Relaxed structures from a DFT study of these cases:
- an O vacancy with added 2 H near the interface of amorphous Al2O3 on bixbyite In2O3(001)
- an O vacancy near the interface of amorphous Al2O3 on bixbyite In2O3(001)

They can include metastable forms and reference structures, such as a clean host or a free molecule. Learned potentials proposed many of the starting structures, and made any amorphous part.

A periodic cell (Al44H2In48O137, charge +2), relaxed in r2SCAN:
231
Lattice="10.1571 0 0 0 10.1571 0 0 0 26.5713" pbc="T T T"
O 6.499 4.032 0.125
O 1.972 4.546 0.267
O 3.877 9.483 0.354
In 2.682 7.772 0.916
In 0.078 4.984 1.028
In 0.218 9.834 1.027
In 7.885 2.704 1.094
In 7.585 7.761 1.106
In 5.297 0.585 1.232
In 2.705 2.795 1.2
In 5.331 5.434 1.217
O 9.329 1.245 2.083
O 1.188 6.438 2.127
O 6.306 9.104 2.13
O 4.201 4.042 2.225
O 3.996 6.799 2.326
O 9.066 8.661 2.446
O 1.711 9.168 2.412
O 3.671 1.351 2.549
O 8.754 4.141 2.47
O 6.781 6.339 2.51
O 6.51 1.749 2.627
O 1.394 3.613 2.68
In 7.842 0.13 3.272
In 2.647 5.243 3.26
In 9.977 2.68 3.647
In 0.462 7.765 3.609
In 5.515 7.752 3.627
In 4.919 2.696 3.738
In 2.65 0.167 3.949
In 7.789 5.228 4.023
O 1.339 1.707 4.843
O 6.438 3.69 4.828
O 9.102 6.816 4.796
O 4.029 8.736 4.772
O 6.836 9.183 4.828
O 8.73 1.276 4.856
O 3.661 4.176 4.916
O 1.706 6.325 4.853
O 6.308 6.451 5.239
O 1.264 9.11 5.221
O 4.082 1.35 5.293
O 9.207 4.037 5.251
In 2.668 7.708 6.117
In 5.332 10.017 6.088
In 0.116 0.499 6.186
In 7.787 2.715 6.209
In 2.666 2.759 6.189
In 5.228 4.91 6.229
In 0.138 5.592 6.201
In 7.752 7.771 6.19
H 2.928 10.119 6.927
O 6.357 1.373 7.181
O 1.262 4.072 7.214
O 4.103 6.51 7.218
O 9.15 9.128 7.182
O 3.468 9.448 7.394
O 1.73 1.28 7.575
O 9.124 1.736 7.64
O 6.795 4.135 7.559
O 8.728 6.375 7.557
O 1.349 6.844 7.637
O 6.328 8.781 7.604
O 4.014 3.693 7.702
In 7.76 0.182 8.413
In 2.666 5.266 8.446
In 0.484 2.734 8.748
In 9.953 7.793 8.748
In 5.575 2.712 8.761
In 4.946 7.721 8.761
In 7.785 5.239 9.09
In 2.589 0.23 9.196
O 6.786 1.3 9.946
O 9.111 3.673 9.87
O 6.45 6.807 9.863
O 1.413 8.767 9.901
O 8.758 9.219 9.94
O 4.008 1.623 9.961
O 1.724 4.138 9.995
O 3.635 6.455 9.973
H 4.239 9.112 10.004
O 6.35 4.062 10.303
O 9.222 6.451 10.329
O 1.207 1.395 10.379
In 7.787 2.733 11.298
In 0.117 4.865 11.323
In 5.258 5.593 11.323
In 7.749 7.789 11.309
In 5.242 0.623 11.389
In 2.664 2.694 11.387
In 2.562 7.707 11.359
In 0.096 10.015 11.358
O 4.124 4.035 12.179
O 6.223 9.147 12.173
O 9.152 1.379 12.388
O 1.185 6.41 12.385
O 8.729 4.134 12.646
O 6.786 6.389 12.623
O 1.694 9.187 12.639
O 6.428 1.854 12.666
O 4 6.877 12.672
O 9.082 8.774 12.669
O 3.628 1.292 12.829
O 1.329 3.646 12.759
In 2.703 5.251 13.427
In 7.647 0.14 13.468
In 4.911 2.73 13.926
In 0.375 7.731 13.869
In 9.968 2.731 13.957
In 5.477 7.723 13.975
In 7.843 5.303 14.183
In 2.548 0.064 14.31
O 3.772 4.211 14.825
O 8.886 6.977 14.888
O 6.967 8.93 14.865
O 4.148 9.037 15.001
O 1.053 1.422 15.079
O 6.694 3.562 15.109
O 8.67 1.126 15.205
O 5.817 1.204 15.191
O 2.145 6.308 15.249
O 9.319 4.17 15.346
O 6.057 6.112 15.254
O 1.091 8.937 15.432
Al 7.244 1.996 15.811
Al 7.99 8.081 15.973
Al 4.772 0.127 16.103
Al 10.131 0.182 16.111
O 3.344 1.177 16.229
Al 6.039 4.735 16.308
Al 3.055 4.909 16.316
O 1.581 3.873 16.41
Al 1.915 2.1 16.741
Al 0.032 4.765 16.747
Al 1.69 7.271 16.716
O 9.13 9.067 16.93
O 4.624 4.08 17.126
O 0.113 6.5 17.197
O 7.482 4.865 17.407
O 7.05 7.583 17.357
O 0.634 1.081 17.537
O 7.293 2.058 17.563
O 5.579 9.886 17.583
O 2.857 6.107 17.654
O 1.466 8.504 18.021
O 9.768 3.928 18.337
Al 8.006 3.449 18.448
Al 7.595 6.313 18.419
Al 9.867 8.142 18.378
O 2.451 2.787 18.464
Al 4.174 3.199 18.583
Al 5.854 8.287 18.591
Al 6.506 0.806 18.728
O 4.138 7.997 18.978
Al 0.759 0.711 19.286
O 5.005 1.802 19.376
Al 1.102 3.589 19.381
Al 3.388 6.232 19.415
O 6.204 6.588 19.403
Al 2.596 8.718 19.363
O 8.906 6.954 19.454
O 6.822 9.4 19.603
O 9.745 9.539 19.613
O 6.924 3.912 19.728
O 4.29 4.567 19.667
O 2.459 0.272 19.764
O 7.718 1.452 20.026
O 0.309 2.193 20.185
O 1.893 4.859 20.301
O 2.103 7.316 20.293
Al 5.947 5.315 20.61
Al 8.238 9.839 20.665
Al 3.94 1.014 20.778
Al 6.502 2.568 20.925
O 4.297 6.274 21.217
Al 8.575 6.787 21.264
Al 3.693 4.245 21.437
O 3.11 2.479 21.519
Al 9.288 2.275 21.589
Al 1.666 6.172 21.646
O 5.549 1.223 21.732
O 7.314 5.683 21.743
O 5.455 3.946 21.799
O 7.907 8.376 21.801
O 3.745 9.501 21.771
O 9.175 0.542 22.02
O 10.059 6.12 22.01
O 7.776 2.955 22.105
Al 4.001 7.729 22.199
O 0.171 3.394 22.529
O 2.527 4.681 22.743
Al 1.851 2.859 22.834
O 2.407 7.359 22.858
O 1.499 0.978 22.95
Al 6.945 4.239 23.084
Al 2.941 0.001 23.201
Al 6.953 8.297 23.34
Al 0.013 0.077 23.396
Al 9.96 4.961 23.409
Al 5.74 1.188 23.476
O 5.228 7.744 23.495
O 0.121 8.573 23.95
O 6.908 10.023 23.98
O 4.117 0.926 24.123
O 6.18 2.728 24.167
O 8.438 4.668 24.174
O 6.124 5.389 24.174
O 7.956 7.373 24.433
Al 1.762 7.712 24.527
O 1.692 3.145 24.62
O 0.855 5.884 24.573
O 2.504 9.356 24.659
O 9.504 1.054 24.784
Al 4.843 6.381 24.88
Al 2.346 4.876 25.134
Al 7.498 5.793 25.253
Al 7.934 0.356 25.366
O 4.131 4.607 25.355
O 3.144 6.826 25.44
Al 9.458 7.769 25.38
Al 0.481 2.25 25.563
Al 5.289 3.281 25.57
Al 3.242 0.477 25.741
O 6.031 6.756 26.288
O 0.881 8.082 26.329
O 8.617 9.147 26.299
O 4.239 2.014 26.434
O 1.605 1.173 26.532
O 6.964 1.17 26.528
O 8.795 6.342 26.54
O 9.609 3.227 26.553

A periodic cell (Al44H2In48O137), relaxed in r2SCAN:
231
Lattice="10.1571 0 0 0 10.1571 0 0 0 26.5713" pbc="T T T"
O 6.507 4.056 0.089
O 1.971 4.522 0.244
O 3.889 9.479 0.324
In 2.689 7.774 0.93
In 0.224 9.835 1.041
In 7.885 2.707 1.086
In 0.096 4.975 1.052
In 7.606 7.763 1.122
In 5.3 0.578 1.225
In 2.718 2.798 1.217
In 5.358 5.445 1.248
O 9.323 1.249 2.055
O 1.215 6.446 2.113
O 6.311 9.103 2.115
O 4.214 4.041 2.217
O 4.016 6.808 2.326
O 8.754 4.144 2.446
O 9.085 8.666 2.439
O 1.734 9.175 2.392
O 3.676 1.341 2.53
O 6.803 6.351 2.505
O 6.518 1.752 2.593
O 1.39 3.645 2.658
In 7.835 0.128 3.288
In 2.668 5.257 3.296
In 9.991 2.678 3.635
In 0.493 7.769 3.62
In 4.931 2.671 3.739
In 5.521 7.772 3.659
In 2.671 0.161 3.973
In 7.81 5.235 4.024
O 8.756 1.271 4.833
O 1.353 1.707 4.802
O 6.459 3.68 4.794
O 9.124 6.816 4.773
O 4.015 8.738 4.801
O 6.801 9.21 4.832
O 3.669 4.136 4.901
O 1.739 6.357 4.866
O 9.233 4.036 5.221
O 6.332 6.451 5.219
O 1.259 9.115 5.2
O 4.102 1.344 5.284
In 0.139 0.5 6.183
In 2.67 2.725 6.187
In 7.812 2.701 6.173
In 5.239 4.889 6.182
In 0.166 5.59 6.197
In 2.659 7.782 6.199
In 7.791 7.795 6.161
In 5.25 9.985 6.193
O 4.077 6.379 7.142
O 6.38 1.366 7.164
O 1.272 4.063 7.214
O 9.198 9.13 7.184
O 1.688 1.298 7.549
O 6.829 4.164 7.511
O 8.745 6.372 7.539
O 9.098 1.739 7.641
O 6.439 8.753 7.591
O 1.349 6.842 7.652
O 3.692 9.163 7.689
O 4 3.616 7.761
In 7.767 0.163 8.408
In 2.656 5.27 8.449
In 4.957 7.651 8.588
In 0.465 2.728 8.747
In 5.728 2.741 8.702
In 9.942 7.785 8.751
In 2.527 0.123 9.038
H 3.508 2.522 9.028
In 7.796 5.264 9.079
O 3.824 1.844 9.686
O 6.421 6.834 9.847
O 9.094 3.658 9.887
O 3.65 6.537 9.946
O 1.353 8.744 9.928
O 6.675 1.249 9.969
O 1.718 4.14 10.018
O 8.727 9.227 9.96
O 6.368 4.073 10.294
O 9.196 6.449 10.343
O 1.228 1.359 10.361
H 3.982 9.506 10.586
In 7.763 2.714 11.302
In 0.102 4.877 11.325
In 5.236 5.611 11.282
In 7.736 7.785 11.303
In 0.089 10.012 11.343
In 5.197 0.523 11.413
In 2.589 2.681 11.426
In 2.582 7.761 11.359
O 4.107 4.032 12.16
O 6.26 9.105 12.254
O 9.145 1.376 12.406
O 1.19 6.423 12.387
O 6.774 6.366 12.622
O 6.399 1.812 12.659
O 8.716 4.118 12.664
O 4.001 6.884 12.683
O 9.078 8.771 12.682
O 1.665 9.195 12.684
O 3.614 1.311 12.818
O 1.311 3.662 12.807
In 2.708 5.27 13.409
In 7.662 0.121 13.471
In 4.913 2.755 13.883
In 0.367 7.736 13.856
In 9.946 2.731 13.963
In 5.493 7.732 13.96
In 7.843 5.315 14.173
In 2.541 0.062 14.312
O 3.783 4.234 14.824
O 8.88 6.985 14.91
O 6.95 8.96 14.916
O 4.143 9.041 15.005
O 1.045 1.414 15.098
O 6.695 3.571 15.108
O 8.663 1.125 15.231
O 5.786 1.235 15.209
O 6.061 6.134 15.273
O 2.134 6.3 15.261
O 9.31 4.175 15.367
O 1.093 8.911 15.472
Al 7.23 2 15.807
Al 7.98 8.085 15.984
Al 4.768 0.129 16.102
Al 10.123 0.178 16.122
O 3.329 1.161 16.261
Al 6.023 4.74 16.293
Al 3.044 4.928 16.303
O 1.582 3.875 16.427
Al 1.905 2.095 16.74
Al 0.037 4.779 16.746
Al 1.677 7.307 16.692
O 9.123 9.067 16.951
O 4.617 4.086 17.129
O 0.113 6.511 17.215
O 7.461 4.873 17.411
O 7.045 7.594 17.376
O 0.622 1.083 17.549
O 7.284 2.06 17.566
O 5.567 9.887 17.593
O 2.849 6.122 17.651
O 1.463 8.51 18.04
O 9.756 3.935 18.335
Al 7.995 3.461 18.432
Al 7.586 6.316 18.422
Al 9.867 8.132 18.383
O 2.444 2.777 18.472
Al 4.164 3.196 18.574
Al 5.843 8.288 18.597
Al 6.503 0.805 18.726
O 4.134 7.994 18.994
Al 0.755 0.703 19.288
O 5.003 1.804 19.377
Al 1.091 3.588 19.366
Al 3.348 6.214 19.412
O 6.201 6.59 19.414
Al 2.596 8.718 19.375
O 8.899 6.95 19.46
O 6.811 9.401 19.61
O 9.74 9.532 19.624
O 6.919 3.906 19.726
O 4.282 4.561 19.666
O 2.456 0.273 19.77
O 7.715 1.445 20.031
O 0.303 2.191 20.179
O 1.876 4.883 20.258
O 2.096 7.323 20.309
Al 5.941 5.311 20.607
Al 8.232 9.832 20.668
Al 3.938 1.013 20.775
Al 6.496 2.564 20.921
O 4.286 6.261 21.221
Al 8.569 6.782 21.267
Al 3.7 4.244 21.433
O 3.108 2.482 21.508
Al 9.275 2.268 21.576
O 5.545 1.22 21.73
O 7.312 5.673 21.735
Al 1.66 6.166 21.652
O 5.453 3.941 21.794
O 7.9 8.37 21.8
O 3.743 9.495 21.763
O 9.169 0.538 22.018
O 10.052 6.112 22.007
O 7.768 2.95 22.101
Al 3.994 7.721 22.197
O 0.158 3.391 22.508
O 2.503 4.68 22.699
Al 1.837 2.855 22.813
O 1.497 0.971 22.922
O 2.402 7.358 22.862
Al 6.944 4.235 23.086
Al 2.937 10.153 23.193
Al 6.949 8.292 23.345
Al 0.014 0.074 23.394
Al 9.954 4.952 23.409
Al 5.74 1.185 23.476
O 5.224 7.747 23.485
O 0.112 8.569 23.936
O 6.912 10.022 23.971
O 4.115 0.922 24.108
O 6.173 2.733 24.152
O 8.431 4.662 24.17
O 6.126 5.397 24.155
O 7.954 7.362 24.425
Al 1.758 7.712 24.54
O 1.683 3.142 24.59
O 0.859 5.871 24.555
O 2.493 9.362 24.649
O 9.509 1.059 24.77
Al 4.838 6.366 24.882
Al 2.34 4.871 25.129
O 4.12 4.593 25.288
Al 7.486 5.782 25.269
Al 7.94 0.359 25.362
O 3.143 6.819 25.433
Al 9.45 7.768 25.38
Al 0.487 2.254 25.564
Al 5.283 3.284 25.562
Al 3.24 0.484 25.738
O 6.024 6.745 26.275
O 0.884 8.071 26.304
O 8.617 9.15 26.285
O 4.239 2.02 26.416
O 1.612 1.176 26.514
O 6.954 1.188 26.492
O 9.606 3.238 26.53
O 8.798 6.342 26.53

A periodic cell (Al44H2In48O137), relaxed in r2SCAN:
231
Lattice="10.1571 0 0 0 10.1571 0 0 0 26.5713" pbc="T T T"
O 6.509 4.055 0.086
O 1.967 4.527 0.245
O 3.885 9.48 0.329
In 2.681 7.774 0.925
In 0.219 9.835 1.032
In 7.883 2.708 1.091
In 0.088 4.973 1.052
In 7.6 7.762 1.115
In 5.296 0.583 1.231
In 2.71 2.795 1.209
In 5.351 5.441 1.236
O 9.327 1.251 2.058
O 1.202 6.449 2.109
O 6.312 9.106 2.113
O 4.209 4.038 2.206
O 4.008 6.801 2.31
O 9.078 8.666 2.429
O 1.721 9.172 2.389
O 3.673 1.352 2.529
O 8.747 4.144 2.454
O 6.797 6.345 2.501
O 6.512 1.757 2.601
O 1.381 3.635 2.656
In 7.846 0.135 3.277
In 2.659 5.25 3.272
In 0.469 7.768 3.616
In 5.521 7.759 3.636
In 4.926 2.698 3.743
In 9.98 2.684 3.652
In 2.657 0.17 3.951
In 7.795 5.23 4.033
O 8.734 1.281 4.843
O 1.347 1.712 4.82
O 6.445 3.694 4.819
O 1.708 6.331 4.843
O 9.104 6.82 4.784
O 4.027 8.745 4.758
O 6.839 9.185 4.815
O 3.669 4.182 4.9
O 9.216 4.038 5.236
O 6.313 6.454 5.225
O 1.266 9.113 5.204
O 4.088 1.357 5.275
In 2.675 7.713 6.121
In 5.338 10.025 6.091
In 0.12 0.499 6.185
In 7.789 2.72 6.214
In 2.669 2.766 6.188
In 5.23 4.922 6.236
In 0.142 5.594 6.207
In 7.757 7.774 6.194
H 2.933 10.131 6.923
O 6.357 1.379 7.184
O 1.263 4.076 7.215
O 4.114 6.524 7.223
O 9.155 9.129 7.182
O 3.479 9.465 7.391
O 1.727 1.285 7.557
O 9.122 1.739 7.633
O 6.796 4.14 7.558
O 8.734 6.374 7.555
O 1.36 6.851 7.636
O 6.34 8.782 7.596
O 4.013 3.698 7.697
In 7.766 0.184 8.414
In 2.672 5.272 8.453
In 0.48 2.742 8.744
In 9.964 7.796 8.75
In 5.569 2.712 8.761
In 4.962 7.728 8.769
In 7.791 5.238 9.087
In 2.578 0.243 9.184
O 9.109 3.672 9.882
O 6.46 6.801 9.872
O 1.43 8.775 9.916
O 6.784 1.289 9.958
O 4.002 1.619 9.971
O 1.732 4.144 10.013
O 3.647 6.452 9.99
H 4.339 9.112 9.983
O 8.759 9.221 9.953
O 6.352 4.055 10.313
O 9.227 6.455 10.341
O 1.199 1.405 10.383
In 7.788 2.725 11.297
In 0.121 4.866 11.322
In 5.26 5.589 11.318
In 7.753 7.785 11.305
In 5.244 0.602 11.376
In 2.663 2.691 11.386
In 2.552 7.692 11.363
In 0.095 10.02 11.353
O 4.134 4.026 12.2
O 6.215 9.132 12.203
O 9.158 1.377 12.415
O 1.179 6.402 12.415
O 6.785 6.389 12.639
O 6.432 1.837 12.679
O 8.734 4.128 12.664
O 3.997 6.874 12.693
O 9.072 8.779 12.686
O 1.679 9.178 12.664
O 1.343 3.641 12.787
O 3.63 1.282 12.851
In 2.711 5.245 13.43
In 7.649 0.135 13.464
In 4.913 2.733 13.907
In 0.361 7.737 13.862
In 9.972 2.731 13.955
In 5.48 7.733 13.965
In 7.849 5.309 14.179
In 2.55 0.057 14.305
O 3.792 4.223 14.846
O 8.885 6.978 14.919
O 6.956 8.948 14.888
O 4.14 9.031 15.032
O 1.056 1.412 15.102
O 6.702 3.565 15.118
O 8.67 1.118 15.233
O 5.801 1.22 15.221
O 6.063 6.131 15.274
O 2.147 6.294 15.272
O 9.323 4.168 15.365
O 1.097 8.912 15.465
Al 7.244 1.996 15.812
Al 7.978 8.087 15.978
Al 4.766 0.129 16.114
Al 10.126 0.18 16.119
O 3.341 1.17 16.276
Al 6.025 4.737 16.294
Al 3.052 4.926 16.318
O 1.588 3.875 16.438
Al 1.909 2.093 16.744
Al 0.043 4.778 16.748
Al 1.687 7.303 16.697
O 9.125 9.064 16.947
O 4.625 4.088 17.144
O 0.122 6.509 17.219
O 7.467 4.874 17.41
O 7.044 7.597 17.372
O 0.624 1.082 17.55
O 7.295 2.057 17.572
O 5.573 9.886 17.6
O 2.858 6.123 17.662
O 1.467 8.511 18.037
O 9.759 3.937 18.34
Al 7.999 3.464 18.433
Al 7.586 6.319 18.418
Al 9.87 8.13 18.378
O 2.446 2.776 18.481
Al 4.167 3.192 18.58
Al 5.846 8.29 18.598
Al 6.51 0.804 18.73
O 4.137 7.999 19.001
Al 0.756 0.703 19.288
O 5.008 1.803 19.383
Al 1.094 3.587 19.372
Al 3.363 6.221 19.418
O 6.199 6.586 19.409
Al 2.595 8.718 19.376
O 8.899 6.951 19.458
O 6.817 9.398 19.613
O 9.744 9.53 19.623
O 6.92 3.902 19.727
O 4.284 4.559 19.672
O 2.456 0.272 19.773
O 7.718 1.441 20.039
O 0.303 2.189 20.181
O 1.879 4.873 20.275
O 2.097 7.319 20.307
Al 5.943 5.307 20.605
Al 8.236 9.829 20.669
Al 3.938 1.012 20.777
Al 6.495 2.56 20.922
O 4.289 6.263 21.221
Al 8.569 6.78 21.264
Al 3.696 4.242 21.436
O 3.108 2.479 21.514
Al 9.273 2.266 21.576
O 5.544 1.217 21.733
O 7.312 5.671 21.734
Al 1.659 6.165 21.651
O 5.452 3.939 21.796
O 7.902 8.368 21.801
O 3.741 9.495 21.766
O 9.171 0.536 22.02
O 10.051 6.111 22.006
O 7.767 2.948 22.103
Al 3.993 7.722 22.198
O 0.158 3.39 22.51
O 2.508 4.679 22.712
Al 1.837 2.855 22.818
O 1.496 0.972 22.928
O 2.401 7.357 22.86
Al 6.941 4.233 23.084
Al 2.936 10.153 23.195
Al 6.949 8.29 23.344
Al 0.013 0.074 23.396
Al 9.952 4.951 23.407
Al 5.739 1.183 23.477
O 5.224 7.746 23.486
O 0.111 8.567 23.935
O 6.91 10.02 23.973
O 4.114 0.921 24.11
O 6.173 2.73 24.154
O 8.429 4.659 24.169
O 6.123 5.394 24.154
O 7.954 7.358 24.423
Al 1.756 7.711 24.536
O 1.68 3.143 24.594
O 0.854 5.873 24.554
O 2.494 9.359 24.65
O 9.505 1.058 24.771
Al 4.837 6.367 24.878
Al 2.339 4.873 25.128
O 4.12 4.593 25.3
Al 7.484 5.778 25.267
Al 7.937 0.359 25.363
O 3.14 6.816 25.428
Al 9.45 7.763 25.376
Al 0.483 2.254 25.563
Al 5.283 3.282 25.562
Al 3.24 0.481 25.738
O 6.024 6.747 26.272
O 0.881 8.071 26.301
O 8.615 9.147 26.281
O 4.238 2.018 26.415
O 1.609 1.175 26.511
O 6.954 1.186 26.499
O 9.602 3.236 26.532
O 8.795 6.339 26.529

A periodic cell (Al44H2In48O137, charge +1, net moment 1 μB), relaxed in r2SCAN:
231
Lattice="10.1571 0 0 0 10.1571 0 0 0 26.5713" pbc="T T T"
O 6.486 4.034 0.124
O 1.978 4.529 0.261
O 3.885 9.486 0.339
In 2.691 7.776 0.919
In 0.091 4.99 1.027
In 0.221 9.835 1.037
In 7.886 2.706 1.082
In 7.597 7.768 1.108
In 5.302 0.588 1.222
In 2.712 2.798 1.228
In 5.344 5.438 1.243
O 9.319 1.249 2.067
O 1.206 6.441 2.124
O 6.312 9.112 2.116
O 4.205 4.051 2.263
O 4.01 6.812 2.332
O 8.766 4.149 2.444
O 9.076 8.666 2.446
O 1.728 9.171 2.399
O 3.678 1.34 2.548
O 6.795 6.355 2.501
O 6.516 1.754 2.606
O 1.405 3.632 2.699
In 7.832 0.13 3.289
In 2.66 5.261 3.296
In 9.967 2.68 3.631
In 0.49 7.772 3.614
In 5.518 7.792 3.635
In 4.932 2.661 3.75
In 2.668 0.146 3.967
In 7.827 5.248 3.998
O 8.733 1.278 4.849
O 1.321 1.681 4.788
O 6.467 3.698 4.782
O 9.126 6.822 4.78
O 4.014 8.728 4.81
O 6.791 9.224 4.843
O 1.741 6.35 4.876
O 3.684 4.136 4.975
O 9.206 4.034 5.24
O 6.347 6.489 5.197
O 1.257 9.109 5.209
O 4.083 1.346 5.303
In 2.601 2.716 6.13
In 5.288 4.953 6.122
In 0.127 0.493 6.186
In 7.773 2.699 6.192
In 0.145 5.592 6.192
In 2.657 7.776 6.2
In 7.79 7.809 6.164
In 5.238 9.977 6.207
O 6.351 1.357 7.198
O 1.27 4.073 7.207
O 4.064 6.307 7.182
O 9.193 9.124 7.186
O 6.687 4.132 7.543
O 8.715 6.353 7.539
O 1.706 1.306 7.554
O 9.096 1.739 7.628
O 1.316 6.861 7.638
O 6.425 8.738 7.603
O 3.678 9.134 7.683
O 3.838 3.472 7.973
In 7.774 0.152 8.413
In 2.576 5.334 8.483
H 3.367 2.887 8.596
In 4.937 7.646 8.621
In 5.69 2.649 8.817
In 0.456 2.718 8.75
In 9.931 7.786 8.771
In 2.589 0.161 9.071
In 7.766 5.244 9.079
O 6.411 6.818 9.85
O 3.993 1.62 9.911
O 9.092 3.666 9.87
O 3.638 6.5 9.949
O 1.367 8.763 9.905
O 6.801 1.233 9.992
O 1.713 4.124 9.996
O 8.739 9.205 9.951
O 1.225 1.369 10.345
O 6.371 4.056 10.313
O 9.187 6.434 10.331
H 3.992 9.216 10.627
In 7.79 2.711 11.322
In 0.115 4.877 11.324
In 5.242 5.601 11.303
In 7.732 7.785 11.307
In 0.102 10.008 11.34
In 5.173 0.545 11.398
In 2.646 2.654 11.39
In 2.643 7.82 11.361
O 4.113 4.026 12.15
O 6.249 9.124 12.22
O 1.217 6.437 12.347
O 9.164 1.373 12.401
O 6.786 6.366 12.617
O 6.402 1.819 12.655
O 8.736 4.125 12.657
O 4.016 6.869 12.684
O 9.08 8.769 12.665
O 1.663 9.204 12.682
O 1.329 3.646 12.761
O 3.611 1.299 12.856
In 2.706 5.262 13.393
In 7.655 0.127 13.46
In 0.383 7.732 13.842
In 4.912 2.738 13.9
In 9.974 2.73 13.959
In 5.493 7.728 13.967
In 7.851 5.308 14.177
In 2.544 0.061 14.326
O 3.783 4.233 14.809
O 8.894 6.983 14.889
O 6.964 8.945 14.891
O 4.148 9.033 15.009
O 1.049 1.416 15.098
O 6.701 3.564 15.103
O 8.668 1.122 15.215
O 5.799 1.222 15.206
O 2.126 6.299 15.242
O 6.073 6.124 15.262
O 9.322 4.172 15.354
O 1.093 8.912 15.458
Al 7.24 1.995 15.806
Al 7.992 8.08 15.974
Al 4.772 0.125 16.105
Al 10.126 0.178 16.119
O 3.336 1.161 16.257
Al 6.034 4.735 16.293
Al 3.049 4.924 16.293
O 1.588 3.872 16.418
Al 1.911 2.095 16.745
Al 0.043 4.774 16.744
Al 1.678 7.3 16.686
O 9.127 9.066 16.944
O 4.62 4.082 17.118
O 0.113 6.507 17.206
O 7.472 4.868 17.406
O 7.053 7.588 17.365
O 0.626 1.081 17.547
O 7.294 2.058 17.564
O 2.855 6.121 17.638
O 5.577 9.886 17.59
O 1.466 8.507 18.03
O 9.765 3.933 18.334
Al 8.004 3.457 18.436
Al 7.594 6.314 18.418
Al 9.87 8.134 18.38
O 2.449 2.78 18.47
Al 4.171 3.198 18.571
Al 5.854 8.288 18.591
Al 6.509 0.806 18.726
O 4.14 7.994 18.984
Al 0.758 0.705 19.289
O 5.009 1.807 19.376
Al 1.098 3.587 19.372
Al 3.37 6.225 19.402
O 6.207 6.59 19.408
Al 2.599 8.717 19.364
O 8.905 6.949 19.458
O 6.82 9.401 19.608
O 9.746 9.532 19.621
O 6.928 3.91 19.727
O 4.289 4.567 19.659
O 2.461 0.271 19.768
O 7.72 1.448 20.032
O 0.308 2.192 20.183
O 1.887 4.869 20.278
O 2.104 7.319 20.299
Al 5.946 5.314 20.606
Al 8.238 9.834 20.666
Al 3.939 1.016 20.774
Al 6.498 2.567 20.921
O 4.293 6.266 21.218
Al 8.574 6.784 21.264
Al 3.695 4.248 21.428
O 3.109 2.482 21.511
Al 9.278 2.271 21.579
Al 1.666 6.168 21.645
O 5.546 1.224 21.731
O 7.314 5.678 21.741
O 5.454 3.945 21.793
O 7.905 8.372 21.799
O 3.747 9.498 21.77
O 9.174 0.539 22.02
O 10.058 6.117 22.009
O 7.77 2.951 22.106
Al 3.998 7.724 22.195
O 0.163 3.39 22.519
O 2.513 4.68 22.718
Al 1.845 2.857 22.82
O 1.502 0.975 22.936
O 2.407 7.357 22.862
Al 6.944 4.239 23.083
Al 2.944 0 23.199
Al 6.95 8.299 23.337
Al 0.018 0.077 23.393
Al 9.96 4.956 23.407
Al 5.741 1.191 23.475
O 5.227 7.745 23.49
O 0.121 8.571 23.943
O 6.91 10.026 23.972
O 4.119 0.928 24.121
O 6.176 2.735 24.162
O 8.436 4.671 24.172
O 6.127 5.394 24.167
O 7.956 7.378 24.429
Al 1.764 7.713 24.534
O 1.69 3.141 24.604
O 0.861 5.874 24.568
O 2.499 9.362 24.657
O 9.51 1.057 24.776
Al 4.841 6.375 24.882
Al 2.343 4.867 25.133
O 4.124 4.603 25.319
Al 7.495 5.801 25.252
Al 7.939 0.359 25.359
O 3.147 6.828 25.443
Al 9.457 7.775 25.378
Al 0.487 2.251 25.564
Al 5.281 3.284 25.567
Al 3.238 0.484 25.742
O 6.031 6.748 26.284
O 0.883 8.078 26.319
O 8.62 9.153 26.292
O 4.233 2.025 26.432
O 1.607 1.177 26.53
O 6.959 1.18 26.504
O 9.611 3.236 26.539
O 8.8 6.346 26.53
